Relaxed surfaces of Hf2SnC (P63/mmc)

Miller indices refer to the conventional cell with roughly a = 3.3 Å, c = 14.4 Å. A slab's termination, or an adsorbate's site, needn't be the most stable one. Unless it was free, the lattice is the bulk crystal's, which may come from another functional.

A (10-10) slab with Hf4Sn4 beyond the crystal's formula (6 C, 16 Hf and 10 Sn atoms), relaxed in r2SCAN:
32
Lattice="3.3293 0 0 0 14.4316 0 0 0 28.4552" pbc="T T F"
Sn 1.665 10.824 7.684
Sn 0 3.608 9.382
Hf 0 8.561 9.45
Hf 0 13.086 9.45
Hf 1.665 1.142 10.325
Hf 1.665 6.074 10.325
Sn 1.665 10.824 10.567
C 0 7.279 11.315
C 0 14.368 11.315
Sn 1.665 3.608 12.147
Hf 1.665 8.451 12.323
Hf 1.665 13.197 12.323
Hf 0 1.197 13.23
Hf 0 6.019 13.23
Sn 0 10.824 13.418
C 1.665 0 14.228
C 1.665 7.216 14.228
Sn 0 3.608 15.037
Hf 0 8.413 15.225
Hf 0 13.235 15.225
Hf 1.665 1.235 16.132
Hf 1.665 5.981 16.132
Sn 1.665 10.824 16.308
C 0 0.063 17.141
C 0 7.152 17.141
Sn 1.665 3.608 17.888
Hf 1.665 8.357 18.13
Hf 1.665 13.29 18.13
Hf 0 1.346 19.005
Hf 0 5.87 19.005
Sn 0 10.824 19.073
Sn 1.665 3.608 20.771

A (10-10) slab with Sn2 beyond the crystal's formula (8 C, 16 Hf and 10 Sn atoms), relaxed in r2SCAN:
34
Lattice="3.3293 0 0 0 14.4316 0 0 0 27.4941" pbc="T T F"
Sn 1.665 3.608 7.33
Hf 0 1.388 8.588
Hf 0 5.827 8.588
Sn 0 10.824 8.573
C 1.665 0.186 9.409
C 1.665 7.03 9.409
Hf 0 8.323 10.298
Hf 0 13.325 10.298
Sn 0 3.608 10.423
Sn 1.665 10.824 11.185
Hf 1.665 1.284 11.444
Hf 1.665 5.932 11.444
C 0 0.025 12.301
C 0 7.19 12.301
Hf 1.665 8.437 13.208
Hf 1.665 13.211 13.208
Sn 1.665 3.608 13.357
Sn 0 10.824 14.137
Hf 0 1.221 14.287
Hf 0 5.995 14.287
C 1.665 7.241 15.193
C 1.665 14.406 15.193
Hf 0 8.5 16.05
Hf 0 13.148 16.05
Sn 0 3.608 16.309
Sn 1.665 10.824 17.071
Hf 1.665 1.107 17.197
Hf 1.665 6.109 17.197
C 0 7.402 18.085
C 0 14.245 18.085
Sn 1.665 3.608 18.921
Hf 1.665 8.604 18.907
Hf 1.665 13.043 18.907
Sn 0 10.824 20.164

A (10-10) slab with Hf6Sn8 beyond the crystal's formula (14 C, 34 Hf and 22 Sn atoms), relaxed in r2SCAN:
70
Lattice="3.3293 0 0 0 28.8632 0 0 0 30.3774" pbc="T T F"
Sn 1.617 3.578 7.377
Sn 1.617 25.152 8.543
Hf 3.282 1.242 8.575
Sn 1.617 10.783 8.663
C 1.617 0.052 9.404
Sn 3.282 3.759 10.129
Sn 3.282 18.011 10.315
Hf 3.282 27.608 10.306
Hf 3.282 8.532 10.438
Hf 3.282 13.056 10.42
Hf 3.282 22.956 10.404
Hf 1.617 15.549 11.276
Hf 1.617 20.48 11.252
Hf 1.617 1.235 11.359
Hf 1.617 6.068 11.367
Sn 1.617 25.269 11.425
Sn 1.617 10.803 11.546
C 3.282 21.689 12.249
C 3.282 7.279 12.322
C 3.282 14.354 12.274
C 3.282 28.835 12.265
Sn 1.617 18.026 13.085
Sn 1.617 3.64 13.181
Hf 1.617 22.875 13.231
Hf 1.617 8.453 13.325
Hf 1.617 13.187 13.289
Hf 1.617 27.646 13.254
Hf 3.282 1.211 14.212
Hf 3.282 6.022 14.239
Hf 3.282 15.621 14.182
Hf 3.282 20.44 14.157
Sn 3.282 25.258 14.337
Sn 3.282 10.827 14.402
C 1.617 21.639 15.139
C 1.617 0 15.189
C 1.617 7.224 15.238
C 1.617 14.432 15.189
Sn 3.282 3.605 16.04
Sn 3.282 18.036 15.975
Hf 3.282 22.842 16.138
Hf 3.282 8.423 16.22
Hf 3.282 13.242 16.195
Hf 3.282 27.652 16.166
Hf 1.617 1.217 17.123
Hf 1.617 5.989 17.147
Hf 1.617 15.676 17.088
Hf 1.617 20.411 17.052
Sn 1.617 25.224 17.197
Sn 1.617 10.837 17.293
C 3.282 0.028 18.112
C 3.282 7.175 18.128
C 3.282 14.51 18.103
C 3.282 21.584 18.055
Sn 1.617 18.06 18.832
Sn 1.617 3.594 18.952
Hf 1.617 22.795 19.011
Hf 1.617 27.628 19.018
Hf 1.617 8.383 19.126
Hf 1.617 13.315 19.102
Hf 3.282 20.331 19.94
Hf 3.282 5.908 19.973
Hf 3.282 15.807 19.958
Hf 3.282 1.255 20.071
Sn 3.282 10.852 20.062
Sn 3.282 25.104 20.248
C 1.617 28.811 20.973
Sn 1.617 18.08 21.715
Sn 1.617 3.711 21.835
Hf 3.282 27.621 21.802
Sn 1.617 25.285 23.001

A (10-10) slab (8 C, 16 Hf and 8 Sn atoms), relaxed in r2SCAN:
32
Lattice="3.3293 0 0 0 14.4316 0 0 0 27.4941" pbc="T T F"
Sn 1.665 3.608 7.442
Hf 0 1.33 8.637
Hf 0 5.886 8.637
C 1.665 0.069 9.397
C 1.665 7.146 9.397
Hf 0 8.356 10.385
Hf 0 13.291 10.385
Sn 0 3.608 10.455
Sn 1.665 10.824 11.034
Hf 1.665 1.253 11.422
Hf 1.665 5.962 11.422
C 0 0.004 12.314
C 0 7.212 12.314
Hf 1.665 8.436 13.242
Hf 1.665 13.211 13.242
Sn 1.665 3.608 13.364
Sn 0 10.824 14.13
Hf 0 1.22 14.252
Hf 0 5.995 14.252
C 1.665 7.22 15.18
C 1.665 14.428 15.18
Hf 0 8.469 16.072
Hf 0 13.178 16.072
Sn 0 3.608 16.46
Sn 1.665 10.824 17.04
Hf 1.665 1.14 17.11
Hf 1.665 6.075 17.11
C 0 7.285 18.097
C 0 14.362 18.097
Hf 1.665 8.546 18.857
Hf 1.665 13.102 18.857
Sn 0 10.824 20.052

A (10-10) slab with Hf2Sn4 beyond the crystal's formula (16 C, 34 Hf and 20 Sn atoms), relaxed in r2SCAN:
70
Lattice="3.3293 0 0 0 28.8632 0 0 0 27.4941" pbc="T T F"
Sn 1.665 3.647 7.367
Sn 1.665 18.005 7.373
Hf 1.665 13.192 7.658
Sn 0 10.754 8.351
Hf 0 15.617 8.434
Hf 0 1.416 8.608
Hf 0 5.874 8.621
Hf 0 20.261 8.55
Sn 0 25.269 8.565
C 1.665 0.203 9.415
C 1.665 7.097 9.419
C 1.665 14.443 9.448
C 1.665 21.462 9.369
Hf 0 8.362 10.322
Sn 0 17.951 10.315
Hf 0 22.742 10.273
Hf 0 27.767 10.296
Sn 0 3.639 10.45
Hf 0 13.232 10.387
Sn 1.665 10.809 11.218
Sn 1.665 25.248 11.169
Hf 1.665 15.651 11.361
Hf 1.665 20.332 11.386
Hf 1.665 1.294 11.454
Hf 1.665 5.975 11.465
C 0 0.029 12.303
C 0 7.231 12.329
C 0 14.433 12.322
C 0 21.595 12.259
Hf 1.665 22.835 13.182
Hf 1.665 27.64 13.205
Hf 1.665 8.457 13.261
Hf 1.665 13.208 13.256
Sn 1.665 18.017 13.321
Sn 1.665 3.628 13.366
Sn 0 25.235 14.128
Sn 0 10.847 14.173
Hf 0 15.655 14.238
Hf 0 20.406 14.233
Hf 0 1.224 14.29
Hf 0 6.028 14.312
C 1.665 7.268 15.235
C 1.665 14.431 15.172
C 1.665 21.632 15.165
C 1.665 28.835 15.191
Hf 0 22.888 16.029
Hf 0 27.569 16.04
Hf 0 8.531 16.108
Hf 0 13.212 16.133
Sn 0 3.615 16.325
Sn 0 18.054 16.276
Sn 1.665 25.224 17.045
Hf 1.665 15.631 17.107
Hf 1.665 1.097 17.198
Hf 1.665 6.121 17.221
Sn 1.665 10.913 17.179
Hf 1.665 20.501 17.172
C 0 14.42 18.047
C 0 7.401 18.125
C 0 21.767 18.075
C 0 28.66 18.079
Sn 1.665 3.595 18.929
Hf 1.665 8.602 18.944
Hf 1.665 22.989 18.873
Hf 1.665 27.447 18.886
Hf 1.665 13.246 19.06
Sn 1.665 18.109 19.144
Hf 0 15.671 19.837
Sn 0 10.859 20.121
Sn 0 25.217 20.127

A (10-10) slab with Hf4Sn8 beyond the crystal's formula (12 C, 28 Hf and 20 Sn atoms), relaxed in r2SCAN:
60
Lattice="3.3293 0 0 0 28.8632 0 0 0 27.4941" pbc="T T F"
Sn 1.665 3.364 7.152
Sn 1.665 17.794 7.152
Hf 0 1.182 8.557
Sn 1.665 10.684 8.595
Hf 0 15.613 8.557
Sn 1.665 25.116 8.594
C 1.665 -0.002 9.401
C 1.665 14.429 9.401
Sn 0 3.722 10.052
Sn 0 18.153 10.051
Hf 0 13.132 10.309
Hf 0 27.564 10.309
Hf 0 8.529 10.438
Hf 0 22.961 10.436
Hf 1.665 1.181 11.343
Hf 1.665 6.067 11.309
Hf 1.665 15.612 11.344
Hf 1.665 20.499 11.307
Sn 1.665 10.824 11.502
Sn 1.665 25.257 11.501
C 0 7.261 12.289
C 0 14.379 12.268
C 0 21.693 12.287
C 0 28.811 12.268
Sn 1.665 3.63 13.054
Sn 1.665 18.062 13.053
Hf 1.665 8.438 13.296
Hf 1.665 13.208 13.299
Hf 1.665 22.871 13.294
Hf 1.665 27.64 13.298
Hf 0 1.224 14.196
Hf 0 5.992 14.2
Hf 0 15.655 14.196
Hf 0 20.425 14.198
Sn 0 10.801 14.441
Sn 0 25.233 14.44
C 1.665 0.052 15.226
C 1.665 7.17 15.207
C 1.665 14.484 15.226
C 1.665 21.602 15.205
Sn 0 3.607 15.993
Sn 0 18.039 15.992
Hf 0 8.364 16.187
Hf 0 13.251 16.151
Hf 0 22.796 16.185
Hf 0 27.682 16.151
Hf 1.665 5.903 17.058
Hf 1.665 20.334 17.056
Hf 1.665 1.299 17.185
Hf 1.665 15.732 17.185
Sn 1.665 10.71 17.443
Sn 1.665 25.141 17.442
C 0 0.002 18.093
C 0 14.434 18.093
Sn 0 3.747 18.9
Hf 1.665 13.25 18.937
Sn 0 18.179 18.899
Hf 1.665 27.681 18.937
Sn 0 11.069 20.342
Sn 0 25.499 20.342

A (10-10) slab with Hf2Sn2 beyond the crystal's formula (8 C, 18 Hf and 10 Sn atoms), relaxed in r2SCAN:
36
Lattice="3.3293 0 0 0 14.4316 0 0 0 27.4941" pbc="T T F"
Sn 1.665 3.603 7.413
Hf 1.665 13.209 7.666
Sn 0 10.761 8.344
Hf 0 1.205 8.448
Hf 0 5.867 8.584
C 1.665 7.086 9.383
C 1.665 0.024 9.457
Sn 0 3.545 10.343
Hf 0 8.343 10.297
Hf 0 13.239 10.391
Sn 1.665 10.8 11.203
Hf 1.665 1.229 11.369
Hf 1.665 5.938 11.413
C 0 0.005 12.325
C 0 7.2 12.288
Hf 1.665 8.425 13.231
Sn 1.665 3.604 13.34
Hf 1.665 13.207 13.255
Hf 0 1.225 14.24
Sn 0 10.827 14.154
Hf 0 6.006 14.263
C 1.665 7.231 15.206
C 1.665 14.427 15.169
Hf 0 8.493 16.082
Hf 0 13.203 16.125
Sn 0 3.631 16.291
Hf 1.665 1.193 17.103
Hf 1.665 6.089 17.198
Sn 1.665 10.887 17.151
C 0 14.408 18.037
C 0 7.346 18.111
Hf 1.665 8.564 18.91
Hf 1.665 13.227 19.046
Sn 1.665 3.67 19.15
Hf 0 1.223 19.828
Sn 0 10.829 20.081

A (10-10) slab with Hf6Sn6 beyond the crystal's formula (12 C, 30 Hf and 18 Sn atoms), relaxed in r2SCAN:
60
Lattice="3.3293 0 0 0 28.8632 0 0 0 28.4552" pbc="T T F"
Sn 0 10.784 7.685
Sn 0 18.035 9.323
Sn 0 3.621 9.476
Hf 0 8.348 9.496
Hf 0 13.252 9.459
Hf 0 27.675 9.563
Sn 1.665 25.229 10.242
Sn 1.665 10.799 10.335
Hf 1.665 1.226 10.387
Hf 1.665 15.645 10.353
Hf 1.665 5.974 10.452
Hf 1.665 20.302 10.49
C 0 14.427 11.348
C 0 21.548 11.259
C 0 0.029 11.376
C 0 7.196 11.405
Sn 1.665 17.972 12.238
Hf 1.665 22.8 12.178
Sn 1.665 3.608 12.339
Hf 1.665 8.429 12.324
Hf 1.665 13.2 12.274
Hf 1.665 27.68 12.301
Sn 0 25.243 13.103
Hf 0 1.237 13.288
Hf 0 5.998 13.346
Sn 0 10.828 13.301
Hf 0 15.629 13.264
Hf 0 20.393 13.278
C 1.665 0 14.228
C 1.665 14.432 14.228
C 1.665 21.648 14.163
C 1.665 7.216 14.292
Hf 0 22.865 15.109
Hf 0 8.47 15.177
Hf 0 13.235 15.191
Sn 0 18.036 15.154
Hf 0 27.626 15.167
Sn 0 3.621 15.352
Hf 1.665 20.434 16.131
Sn 1.665 25.255 16.116
Hf 1.665 1.183 16.154
Sn 1.665 10.891 16.217
Hf 1.665 15.663 16.181
Hf 1.665 6.063 16.277
C 0 14.436 17.108
C 0 21.667 17.05
C 0 28.834 17.079
C 0 7.315 17.196
Hf 1.665 8.561 17.965
Hf 1.665 22.889 18.003
Hf 1.665 13.218 18.103
Sn 1.665 18.064 18.12
Hf 1.665 27.637 18.068
Sn 1.665 3.634 18.213
Hf 0 1.189 18.892
Hf 0 15.611 18.996
Hf 0 20.515 18.96
Sn 0 25.242 18.979
Sn 0 10.828 19.132
Sn 0 18.079 20.77

A (10-10) slab with Hf8Sn6 beyond the crystal's formula (12 C, 32 Hf and 18 Sn atoms), relaxed in r2SCAN:
62
Lattice="6.6586 0 0 0 14.4316 0 0 0 28.4552" pbc="T T F"
Sn 0 10.824 7.71
Sn 0 3.608 9.445
Sn 3.329 3.608 9.425
Hf 0 8.384 9.484
Hf 3.329 8.369 9.497
Hf 0 13.264 9.484
Hf 3.329 13.278 9.497
Sn 1.716 10.824 10.237
Sn 4.942 10.824 10.237
Hf 1.667 1.216 10.381
Hf 4.992 1.216 10.381
Hf 1.667 6 10.381
Hf 4.992 6 10.381
C 0 7.219 11.367
C 3.329 7.235 11.359
C 0 14.428 11.367
C 3.329 14.412 11.359
Sn 1.672 3.608 12.262
Sn 4.987 3.608 12.262
Hf 1.661 8.456 12.291
Hf 4.998 8.456 12.291
Hf 1.661 13.192 12.291
Hf 4.998 13.192 12.291
Hf 0 1.207 13.265
Hf 3.329 1.203 13.26
Hf 0 6.009 13.265
Hf 3.329 6.013 13.26
Sn 0 10.824 13.269
Sn 3.329 10.824 13.29
C 1.665 0 14.228
C 4.994 0 14.228
C 1.665 7.216 14.228
C 4.994 7.216 14.228
Sn 0 3.608 15.166
Sn 3.329 3.608 15.187
Hf 0 8.419 15.195
Hf 3.329 8.422 15.191
Hf 0 13.228 15.195
Hf 3.329 13.225 15.191
Hf 1.669 1.24 16.164
Hf 4.99 1.24 16.164
Hf 1.669 5.976 16.164
Hf 4.99 5.976 16.164
Sn 1.658 10.824 16.193
Sn 5.001 10.824 16.193
C 0 0.019 17.096
C 3.329 0.004 17.088
C 0 7.197 17.096
C 3.329 7.212 17.088
Hf 1.662 8.432 18.074
Hf 4.996 8.432 18.074
Hf 1.662 13.216 18.074
Hf 4.996 13.216 18.074
Sn 1.613 3.608 18.218
Sn 5.046 3.608 18.218
Hf 0 1.153 18.958
Hf 3.329 1.168 18.972
Hf 3.329 6.048 18.972
Hf 0 6.063 18.958
Sn 0 10.824 19.031
Sn 3.329 10.824 19.01
Sn 3.329 3.608 20.745

A (10-10) slab with Hf6Sn4 beyond the crystal's formula (12 C, 30 Hf and 16 Sn atoms), relaxed in r2SCAN:
58
Lattice="3.3293 0 0 0 28.8632 0 0 0 24.6108" pbc="T T F"
Sn 1.665 18.008 7.4
Sn 1.665 3.643 7.583
Hf 1.665 13.212 7.609
Hf 1.665 27.689 7.643
Hf 1.665 8.378 7.674
Sn 0 10.797 8.281
Sn 0 25.237 8.303
Hf 0 15.604 8.412
Hf 0 1.242 8.473
Hf 0 6.013 8.54
Hf 0 20.287 8.541
C 1.665 21.539 9.302
C 1.665 14.4 9.432
C 1.665 0.041 9.457
C 1.665 7.221 9.523
Hf 0 22.791 10.221
Sn 0 17.954 10.318
Sn 0 3.626 10.432
Hf 0 13.185 10.374
Hf 0 27.686 10.377
Hf 0 8.442 10.451
Sn 1.665 25.242 11.159
Hf 1.665 15.618 11.329
Hf 1.665 20.381 11.316
Hf 1.665 1.244 11.371
Sn 1.665 10.829 11.368
Hf 1.665 6.011 11.452
C 0 21.641 12.207
C 0 0 12.305
C 0 14.432 12.305
C 0 7.223 12.404
Sn 1.665 18.035 13.242
Hf 1.665 22.852 13.159
Hf 1.665 27.619 13.24
Hf 1.665 8.482 13.295
Hf 1.665 13.245 13.282
Sn 1.665 3.622 13.452
Hf 0 1.177 14.233
Hf 0 15.679 14.237
Hf 0 20.421 14.16
Sn 0 25.237 14.179
Sn 0 10.91 14.292
Hf 0 6.073 14.39
C 1.665 21.642 15.088
C 1.665 14.463 15.179
C 1.665 28.822 15.154
C 1.665 7.324 15.309
Hf 0 8.576 16.07
Hf 0 22.85 16.071
Hf 0 27.621 16.138
Hf 0 13.259 16.199
Sn 0 3.626 16.308
Sn 0 18.066 16.33
Hf 1.665 20.486 16.937
Hf 1.665 1.174 16.968
Hf 1.665 15.651 17.002
Sn 1.665 25.22 17.028
Sn 1.665 10.855 17.21
